Relaxed structures from a DFT study of S on As's site at the Ga core of the 30° Shockley partial in GaAs (F-43m)

They can include metastable forms and reference structures, such as a clean host or a free molecule. Learned potentials proposed many of the starting structures, and made any amorphous part.

The defect in the dipole's cell (As287Ga288S, charge -1), relaxed in r2SCAN:
576
Lattice="21.4436 -19.6645 0.9696 20.3312 19.6645 -0.8532 0 0 16.0337" pbc="T T T"
As 12.492 9.405 -0.365
Ga 28.728 10.239 -0.279
As 17.192 6.13 -0.19
As 24.152 6.127 -0.151
Ga 19.511 6.94 -0.154
Ga 26.456 6.947 -0.2
As 19.49 9.395 -0.165
As 26.431 9.395 -0.203
Ga 14.822 10.221 -0.244
Ga 21.807 10.212 -0.155
As 14.847 12.692 -0.219
Ga 24.214 3.676 -0.098
As 21.814 12.666 -0.118
Ga 17.185 13.487 -0.136
Ga 24.128 13.49 -0.142
As 24.16 15.943 -0.065
Ga 15.155 0.39 0.035
As 17.245 15.944 -0.047
Ga 19.579 16.777 -0.017
As 12.893 -0.439 0.065
Ga 26.857 -2.856 0.238
Ga 12.953 -2.893 0.265
As 29.291 -6.939 0.401
As 31.635 -3.593 0.402
Ga 10.732 -6.253 0.473
Ga 31.617 -6.076 0.498
As 10.718 -3.848 0.476
As 8.4 -6.996 0.608
Ga 6.134 -2.873 0.744
Ga 33.981 -2.81 0.864
As 6.213 -0.41 0.935
Ga 3.957 0.42 0.981
As 41.18 -0.422 1.102
Ga 38.901 0.422 1.164
As 4.227 2.875 1.215
As 34.132 -0.365 1.252
Ga 6.596 3.664 1.291
As 6.642 6.132 1.378
Ga 34.48 3.757 1.519
As 34.53 6.193 1.54
Ga 8.987 6.921 1.548
Ga 11.326 10.247 1.613
As 11.414 2.793 1.674
As 32.183 3.002 1.685
As 13.684 6.122 1.713
Ga 29.908 7.001 1.677
As 29.895 9.436 1.699
Ga 13.727 3.657 1.785
As 27.621 6.138 1.794
Ga 16.008 6.943 1.796
As 15.996 9.407 1.775
As 22.963 9.392 1.845
Ga 18.323 10.213 1.835
Ga 25.273 10.21 1.81
As 25.269 12.657 1.845
As 9.514 -0.613 1.949
As 18.431 2.856 1.9
As 25.38 2.858 1.91
Ga 20.739 3.671 1.915
Ga 27.673 3.685 1.855
As 20.679 6.124 1.859
Ga 22.99 6.94 1.854
As 18.338 12.671 1.871
Ga 20.662 13.49 1.894
As 23.223 -0.419 2.045
As 30.035 -0.409 1.962
Ga 11.702 0.357 2.048
Ga 18.577 0.405 2.047
Ga 25.52 0.406 2.008
As 20.709 15.945 1.978
Ga 23.031 16.779 1.963
As 16.29 -0.419 2.075
As 18.725 -16.784 2.213
Ga 21.046 -15.956 2.182
As 21.044 -3.685 2.185
Ga 16.401 -2.87 2.2
Ga 23.353 -2.87 2.189
As 21.109 -13.501 2.255
Ga 16.503 -12.663 2.315
Ga 23.433 -12.685 2.267
As 16.506 -10.217 2.334
As 23.452 -10.227 2.291
Ga 18.816 -9.403 2.29
Ga 25.778 -9.416 2.337
As 18.793 -6.952 2.27
As 25.767 -6.958 2.307
Ga 14.158 -6.151 2.338
Ga 21.103 -6.137 2.255
As 14.111 -3.702 2.275
As 28.048 -3.68 2.285
Ga 30.364 -2.822 2.327
Ga 28.091 -6.138 2.378
Ga 32.151 0.667 2.383
As 30.448 -10.262 2.48
Ga 11.882 -9.439 2.46
As 11.871 -7.007 2.479
As 32.789 -6.937 2.535
Ga 9.557 -2.965 2.464
Ga 7.243 -6.188 2.632
As 7.255 -3.754 2.7
Ga 35.128 -6.15 2.751
As 35.184 -3.689 2.838
Ga 37.542 -2.89 2.936
Ga 7.534 0.381 2.933
As 2.812 -0.42 2.971
Ga 0.536 0.42 3.03
As 37.772 -0.436 3.15
Ga 35.499 0.38 3.234
As 7.788 2.829 3.301
As 35.615 2.86 3.463
Ga 10.165 3.584 3.602
As 10.162 6.074 3.585
Ga 33.379 6.999 3.566
As 12.493 9.405 3.644
Ga 31.075 3.857 3.701
As 31.051 6.268 3.686
Ga 12.489 6.926 3.692
Ga 28.74 10.23 3.727
As 14.93 2.847 3.831
As 28.837 2.866 3.846
As 17.188 6.129 3.818
Ga 26.463 6.954 3.805
As 19.489 9.396 3.841
As 26.434 9.402 3.803
Ga 14.823 10.219 3.77
As 14.846 12.685 3.798
As 21.915 2.854 3.93
Ga 17.245 3.671 3.883
Ga 24.214 3.673 3.909
As 24.159 6.126 3.856
Ga 19.508 6.94 3.854
Ga 21.806 10.213 3.853
As 21.816 12.669 3.888
Ga 17.179 13.488 3.879
Ga 24.132 13.492 3.865
As 24.172 15.946 3.94
Ga 22.056 0.403 4.038
Ga 28.905 0.387 3.985
As 17.234 15.945 3.971
Ga 19.567 16.777 3.998
As 12.807 -0.442 4.111
As 19.763 -0.416 4.054
As 26.626 -0.421 4.057
Ga 15.095 0.395 4.058
As 22.183 -16.783 4.178
Ga 17.578 -15.957 4.235
Ga 24.521 -15.959 4.193
As 17.574 -3.689 4.206
As 24.53 -3.692 4.218
Ga 19.873 -2.867 4.178
As 17.643 -13.501 4.301
As 24.588 -13.501 4.273
Ga 19.956 -12.682 4.268
Ga 26.925 -12.695 4.34
As 19.97 -10.226 4.292
Ga 15.35 -9.404 4.349
Ga 22.286 -9.411 4.291
As 15.328 -6.959 4.333
As 22.268 -6.957 4.269
Ga 17.63 -6.138 4.274
Ga 24.586 -6.146 4.295
Ga 12.944 -2.891 4.278
Ga 26.844 -2.865 4.252
As 13.051 -10.235 4.44
As 26.952 -10.229 4.354
As 29.296 -6.937 4.407
As 31.654 -3.586 4.399
Ga 29.286 -9.415 4.458
Ga 10.701 -6.171 4.486
Ga 31.623 -6.072 4.499
As 10.665 -3.728 4.491
As 8.397 -6.995 4.615
Ga 6.162 -2.895 4.746
Ga 34.03 -2.847 4.848
As 6.304 -0.433 4.9
Ga 32.246 0.654 4.866
Ga 4.022 0.413 4.968
As 41.15 -0.423 5.135
Ga 38.869 0.419 5.202
As 4.239 2.872 5.218
As 34.368 -0.431 5.265
Ga 6.602 3.669 5.292
As 6.645 6.135 5.381
Ga 34.505 3.757 5.486
As 34.539 6.192 5.544
As 32.225 2.976 5.643
Ga 8.989 6.919 5.556
Ga 11.325 10.249 5.621
As 11.394 2.795 5.681
As 13.68 6.115 5.724
Ga 29.904 7.011 5.72
As 29.894 9.443 5.724
Ga 13.72 3.646 5.799
Ga 27.664 3.691 5.831
As 27.617 6.144 5.804
Ga 16.005 6.937 5.807
As 15.996 9.4 5.786
Ga 18.324 10.208 5.843
Ga 25.273 10.207 5.82
As 18.435 2.857 5.907
As 25.373 2.858 5.92
Ga 20.743 3.671 5.923
As 20.68 6.125 5.865
Ga 22.991 6.939 5.859
As 22.962 9.391 5.852
As 18.343 12.666 5.877
As 25.266 12.654 5.856
Ga 20.665 13.488 5.901
As 30.238 -0.349 5.952
Ga 18.591 0.406 6.039
Ga 25.483 0.406 6.048
As 20.717 15.944 5.981
Ga 23.038 16.782 5.966
As 16.307 -0.421 6.058
As 23.197 -0.422 6.071
Ga 11.59 0.36 6.088
As 18.715 -16.784 6.223
Ga 21.037 -15.956 6.193
As 21.04 -3.687 6.197
Ga 16.404 -2.872 6.201
Ga 23.348 -2.872 6.201
As 21.106 -13.5 6.264
Ga 16.508 -12.661 6.319
Ga 23.43 -12.681 6.277
As 16.508 -10.215 6.344
As 23.454 -10.223 6.3
Ga 18.816 -9.402 6.3
Ga 25.781 -9.411 6.346
As 18.791 -6.952 6.282
As 25.776 -6.95 6.314
Ga 14.162 -6.153 6.341
Ga 21.1 -6.138 6.266
As 14.116 -3.705 6.277
As 28.071 -3.661 6.287
Ga 30.391 -2.783 6.313
Ga 28.102 -6.124 6.382
As 30.449 -10.263 6.488
Ga 11.883 -9.442 6.454
As 11.873 -7.01 6.455
As 32.787 -6.935 6.543
Ga 7.241 -6.195 6.645
Ga 9.539 -2.972 6.558
As 7.241 -3.762 6.727
Ga 35.126 -6.154 6.769
As 35.175 -3.692 6.866
Ga 37.527 -2.882 6.954
As 9.571 -0.605 7.014
As 2.84 -0.417 6.955
Ga 0.562 0.419 7.019
Ga 7.394 0.395 6.963
As 37.704 -0.423 7.2
Ga 35.424 0.45 7.315
As 7.764 2.832 7.309
As 35.599 2.902 7.481
Ga 10.155 3.574 7.619
As 10.157 6.068 7.597
Ga 33.378 6.986 7.571
Ga 31.08 3.727 7.681
As 31.074 6.176 7.687
Ga 12.485 6.924 7.7
As 12.493 9.404 7.652
Ga 28.729 10.237 7.74
As 14.939 2.843 7.838
As 28.809 2.89 7.844
As 17.192 6.13 7.826
Ga 26.457 6.946 7.817
As 26.431 9.394 7.814
Ga 14.825 10.213 7.78
As 14.853 12.68 7.807
Ga 28.997 0.45 7.916
As 21.914 2.853 7.942
Ga 17.247 3.673 7.89
Ga 24.215 3.675 7.92
As 24.152 6.126 7.866
Ga 19.511 6.94 7.862
As 19.49 9.395 7.851
Ga 21.807 10.212 7.861
As 21.814 12.667 7.897
Ga 17.188 13.482 7.884
Ga 24.128 13.49 7.875
As 26.703 -0.409 8.036
As 17.252 15.939 7.966
As 24.159 15.943 7.951
Ga 19.584 16.776 8.003
As 12.893 -0.439 8.081
As 19.741 -0.416 8.071
Ga 15.155 0.391 8.052
Ga 22.035 0.401 8.059
As 22.188 -16.784 8.182
Ga 17.58 -15.953 8.247
Ga 24.527 -15.96 8.197
As 17.565 -3.688 8.217
As 24.54 -3.684 8.224
Ga 19.865 -2.868 8.188
As 17.642 -13.499 8.31
As 24.59 -13.502 8.278
Ga 19.956 -12.68 8.277
Ga 26.928 -12.699 8.347
As 19.972 -10.225 8.3
Ga 22.289 -9.408 8.3
As 15.319 -6.962 8.343
As 22.274 -6.953 8.277
Ga 17.622 -6.139 8.284
Ga 24.593 -6.14 8.301
Ga 12.953 -2.893 8.282
Ga 26.857 -2.857 8.251
As 13.039 -10.237 8.449
As 26.952 -10.232 8.362
Ga 15.343 -9.41 8.358
As 29.292 -6.937 8.415
As 31.635 -3.587 8.407
Ga 29.285 -9.414 8.465
Ga 10.732 -6.253 8.49
Ga 31.619 -6.073 8.507
As 10.717 -3.848 8.492
As 8.4 -6.998 8.626
Ga 6.134 -2.873 8.76
Ga 33.99 -2.829 8.857
As 6.212 -0.41 8.951
Ga 3.957 0.42 8.996
As 41.188 -0.424 9.134
Ga 38.909 0.417 9.184
As 4.227 2.876 9.231
As 34.17 -0.385 9.29
Ga 6.597 3.665 9.307
As 6.642 6.134 9.394
Ga 34.487 3.741 9.524
As 34.533 6.18 9.56
Ga 8.987 6.922 9.565
Ga 11.327 10.249 9.63
As 11.414 2.792 9.691
As 32.19 2.989 9.702
As 13.685 6.121 9.73
Ga 29.911 6.995 9.698
As 29.896 9.432 9.719
Ga 13.727 3.656 9.802
As 27.622 6.138 9.813
Ga 16.009 6.939 9.815
As 15.999 9.401 9.796
Ga 25.273 10.21 9.827
As 18.431 2.856 9.917
As 25.382 2.858 9.929
Ga 20.739 3.671 9.931
Ga 27.675 3.685 9.872
As 20.679 6.124 9.875
Ga 22.989 6.94 9.87
As 22.963 9.392 9.862
Ga 18.325 10.209 9.853
As 18.343 12.667 9.889
As 25.269 12.657 9.861
Ga 20.666 13.487 9.912
As 9.513 -0.613 9.961
As 30.049 -0.396 9.981
Ga 25.526 0.407 10.032
As 20.714 15.943 9.996
Ga 23.035 16.779 9.98
As 16.289 -0.419 10.092
As 23.228 -0.418 10.066
Ga 11.702 0.357 10.064
Ga 18.576 0.404 10.063
As 18.725 -16.788 10.228
Ga 21.045 -15.957 10.2
As 21.045 -3.685 10.203
Ga 16.401 -2.871 10.217
Ga 23.354 -2.869 10.207
As 21.108 -13.502 10.272
Ga 16.503 -12.667 10.329
Ga 23.433 -12.684 10.284
As 23.453 -10.227 10.308
Ga 18.815 -9.405 10.307
As 18.793 -6.954 10.287
As 25.77 -6.955 10.324
Ga 21.103 -6.138 10.272
As 14.111 -3.703 10.291
As 28.051 -3.676 10.3
Ga 30.365 -2.81 10.325
As 16.506 -10.22 10.351
Ga 25.779 -9.414 10.353
Ga 14.158 -6.151 10.354
Ga 28.094 -6.134 10.392
Ga 32.192 0.641 10.355
As 30.45 -10.259 10.496
Ga 11.882 -9.44 10.475
As 11.87 -7.008 10.496
As 32.792 -6.932 10.548
Ga 9.556 -2.965 10.479
Ga 7.243 -6.188 10.648
As 7.255 -3.754 10.716
Ga 35.132 -6.157 10.774
As 35.199 -3.68 10.844
Ga 7.535 0.382 10.948
Ga 37.563 -2.903 10.954
As 2.821 -0.421 10.992
Ga 0.547 0.421 11.051
As 37.778 -0.448 11.191
Ga 35.514 0.38 11.228
As 7.788 2.83 11.317
As 35.606 2.848 11.495
Ga 10.166 3.584 11.619
As 10.162 6.075 11.602
Ga 33.379 6.997 11.578
Ga 31.085 3.837 11.723
As 31.056 6.251 11.708
Ga 12.49 6.925 11.708
As 12.494 9.406 11.661
Ga 28.739 10.231 11.743
As 14.93 2.846 11.847
As 17.189 6.126 11.836
Ga 26.461 6.955 11.822
As 26.434 9.402 11.82
Ga 14.824 10.216 11.789
As 14.849 12.686 11.818
As 21.914 2.854 11.947
As 28.84 2.866 11.867
Ga 17.245 3.669 11.9
Ga 24.213 3.674 11.926
As 24.157 6.127 11.872
Ga 19.508 6.938 11.872
As 19.49 9.394 11.859
Ga 21.808 10.212 11.87
As 21.818 12.667 11.906
Ga 17.186 13.481 11.898
Ga 24.134 13.491 11.882
Ga 28.928 0.39 12.015
As 17.244 15.938 11.991
As 24.175 15.945 11.958
Ga 19.577 16.774 12.016
As 12.805 -0.443 12.127
As 19.761 -0.416 12.071
As 26.645 -0.418 12.081
Ga 15.093 0.394 12.074
Ga 22.054 0.403 12.055
As 22.187 -16.782 12.195
Ga 24.526 -15.957 12.21
As 17.574 -3.689 12.223
As 24.534 -3.69 12.235
Ga 19.872 -2.868 12.194
Ga 17.583 -15.969 12.253
As 17.639 -13.511 12.317
As 24.59 -13.498 12.29
Ga 19.955 -12.686 12.284
As 19.968 -10.23 12.309
Ga 22.286 -9.412 12.308
As 15.327 -6.96 12.349
As 22.269 -6.957 12.286
Ga 17.629 -6.139 12.29
Ga 24.589 -6.144 12.312
Ga 12.943 -2.891 12.294
Ga 26.849 -2.864 12.27
Ga 26.929 -12.692 12.356
As 26.956 -10.224 12.371
Ga 15.349 -9.405 12.364
As 29.302 -6.926 12.424
As 31.648 -3.563 12.417
As 13.05 -10.237 12.456
Ga 29.291 -9.408 12.475
Ga 10.7 -6.17 12.502
Ga 31.636 -6.069 12.516
As 10.664 -3.726 12.507
As 8.396 -6.994 12.632
Ga 6.163 -2.895 12.763
Ga 32.274 0.639 12.841
Ga 34.03 -2.892 12.854
As 6.311 -0.433 12.917
Ga 4.03 0.414 12.985
As 41.158 -0.425 13.155
Ga 38.884 0.428 13.223
As 4.242 2.873 13.234
S 34.405 -0.43 13.265
Ga 6.604 3.67 13.309
As 6.646 6.137 13.397
Ga 34.501 3.772 13.506
As 34.538 6.202 13.561
Ga 8.991 6.921 13.573
Ga 11.327 10.249 13.637
As 11.393 2.794 13.698
As 32.24 2.95 13.674
As 13.68 6.115 13.741
Ga 29.902 7.011 13.733
As 29.893 9.443 13.738
Ga 13.719 3.646 13.815
As 27.616 6.144 13.82
Ga 16.005 6.936 13.824
As 15.998 9.398 13.802
Ga 25.272 10.207 13.836
As 18.435 2.856 13.925
As 25.373 2.858 13.937
Ga 20.742 3.671 13.94
Ga 27.663 3.692 13.851
As 20.68 6.124 13.883
Ga 22.991 6.939 13.876
As 22.963 9.391 13.87
Ga 18.325 10.206 13.861
As 18.346 12.663 13.897
As 25.267 12.654 13.873
Ga 20.668 13.486 13.919
As 30.28 -0.356 13.984
As 20.72 15.942 14
Ga 23.041 16.781 13.983
As 16.305 -0.421 14.074
As 23.198 -0.422 14.085
Ga 11.588 0.359 14.105
Ga 18.589 0.405 14.055
Ga 25.483 0.406 14.064
As 18.723 -16.781 14.243
Ga 21.047 -15.953 14.21
As 21.041 -3.687 14.214
Ga 16.404 -2.873 14.218
Ga 23.349 -2.872 14.217
As 21.108 -13.499 14.282
Ga 16.511 -12.661 14.335
Ga 23.433 -12.679 14.294
As 23.455 -10.222 14.316
Ga 18.816 -9.402 14.317
As 18.791 -6.953 14.298
As 25.778 -6.948 14.331
Ga 21.101 -6.138 14.282
As 14.115 -3.705 14.293
As 28.074 -3.659 14.306
As 16.507 -10.216 14.36
Ga 25.783 -9.41 14.363
Ga 14.161 -6.153 14.357
Ga 28.105 -6.123 14.402
Ga 30.394 -2.789 14.353
As 30.451 -10.26 14.505
Ga 11.882 -9.44 14.468
As 11.871 -7.008 14.47
As 32.786 -6.931 14.562
Ga 9.54 -2.971 14.576
Ga 7.241 -6.194 14.661
As 7.241 -3.761 14.745
Ga 35.119 -6.138 14.775
As 35.17 -3.655 14.892
Ga 37.535 -2.883 14.967
As 9.572 -0.605 15.039
As 2.846 -0.418 14.97
Ga 0.572 0.421 15.035
Ga 7.397 0.396 14.982
As 37.683 -0.42 15.194
As 7.764 2.833 15.327
Ga 35.422 0.477 15.378
As 35.596 2.923 15.497
Ga 10.156 3.575 15.636
As 10.157 6.069 15.614
Ga 33.373 6.993 15.589
Ga 31.078 3.729 15.704
As 31.072 6.178 15.697
Ga 12.485 6.924 15.716
Ga 29.003 0.447 15.939
As 14.938 2.843 15.855
As 28.809 2.887 15.86
Ga 17.247 3.673 15.907
As 26.705 -0.408 16.047
As 21.913 2.853 15.958
As 19.739 -0.417 16.086
Ga 22.032 0.401 16.073
As 22.193 -16.783 16.199
Ga 24.531 -15.959 16.214
As 17.565 -3.688 16.233
As 24.541 -3.684 16.24
Ga 19.865 -2.868 16.204
Ga 17.589 -15.949 16.265
As 17.641 -13.496 16.328
As 24.591 -13.501 16.294
Ga 19.958 -12.679 16.295
As 19.972 -10.224 16.317
Ga 22.29 -9.408 16.317
As 22.274 -6.953 16.293
Ga 17.623 -6.138 16.3
Ga 24.594 -6.139 16.318
Ga 26.929 -12.699 16.364
As 26.952 -10.232 16.38
Ga 15.343 -9.408 16.374
As 15.319 -6.961 16.359
As 13.038 -10.231 16.464
Ga 29.285 -9.415 16.483
